Relaxed crystal structures

NaAc5Se8 (I-4), relaxed in r2SCAN+rVV10:
{"group": "I-4", "cell": {"a": 9.319, "c": 9.352}, "sites": [["Na", "2a", 0, 0, 0], ["Ac", "2c", 0, 0.5, 0.25], ["Ac", "8g", 0.1297, 0.2518, 0.6293], ["Se", "8g", 0.0737, 0.3239, 0.9534], ["Se", "8g", 0.0763, 0.1779, 0.3085]]}

NaLa5S8 (I-4), relaxed in r2SCAN+rVV10:
{"group": "I-4", "cell": {"a": 8.712, "c": 8.715}, "sites": [["Na", "2a", 0, 0, 0], ["La", "2c", 0, 0.5, 0.25], ["La", "8g", 0.1309, 0.252, 0.6294], ["S", "8g", 0.0734, 0.3256, 0.9518], ["S", "8g", 0.0756, 0.1798, 0.3106]]}

LaPd4ThS8 (I-4), relaxed in r2SCAN+rVV10:
{"group": "I-4", "cell": {"a": 6.834, "c": 12.093}, "sites": [["La", "2a", 0, 0, 0], ["Th", "2c", 0, 0.5, 0.25], ["Pd", "8g", 0.4937, 0.2493, 0.1242], ["S", "8g", 0.2031, 0.3684, 0.0517], ["S", "8g", 0.7912, 0.147, 0.2004]]}

Nb4Co5Sb5 (I-4), relaxed in r2SCAN+rVV10:
{"group": "I-4", "cell": {"a": 9.246, "c": 5.902}, "sites": [["Sb", "2a", 0, 0, 0], ["Co", "2c", 0, 0.5, 0.25], ["Sb", "8g", 0.4088, 0.2186, -0.006], ["Nb", "8g", 0.4038, 0.1988, 0.4949], ["Co", "8g", 0.213, 0.1075, 0.2277]]}

Ba4GeSiAs8 (I-4), relaxed in r2SCAN+rVV10:
{"group": "I-4", "cell": {"a": 10.361, "c": 7.557}, "sites": [["Si", "2a", 0, 0, 0], ["Ge", "2c", 0, 0.5, 0.25], ["Ba", "8g", 0.3783, 0.2481, 0.1208], ["As", "8g", 0.0679, 0.1487, 0.2112], ["As", "8g", 0.0714, 0.3457, 0.0341]]}

BeHf8Te4 (I-42m), relaxed in r2SCAN+rVV10:
{"group": "I-42m", "cell": {"a": 5.289, "c": 21.981}, "sites": [["Be", "2a", 0, 0, 0], ["Hf", "8i", 0.2112, 0.2112, 0.4564], ["Hf", "8i", 0.2346, 0.2346, 0.1158], ["Te", "8i", 0.2409, 0.2409, 0.321]]}

NaHf8BeTe4 (I-4), relaxed in r2SCAN+rVV10:
{"group": "I-4", "cell": {"a": 5.33, "c": 24.932}, "sites": [["Be", "2a", 0, 0, 0], ["Na", "2c", 0, 0.5, 0.25], ["Hf", "8g", 0.2957, 0.2785, 0.0372], ["Hf", "8g", 0.2279, 0.761, 0.0989], ["Te", "8g", 0.2663, 0.2519, 0.1562]]}

NaLa4GaS8 (I-4), relaxed in r2SCAN+rVV10:
{"group": "I-4", "cell": {"a": 8.565, "c": 9.101}, "sites": [["Na", "2a", 0, 0, 0], ["Ga", "2c", 0, 0.5, 0.25], ["La", "8g", 0.3542, 0.2334, 0.1144], ["S", "8g", 0.3099, 0.9155, 0.0784], ["S", "8g", 0.2702, 0.5491, 0.1933]]}
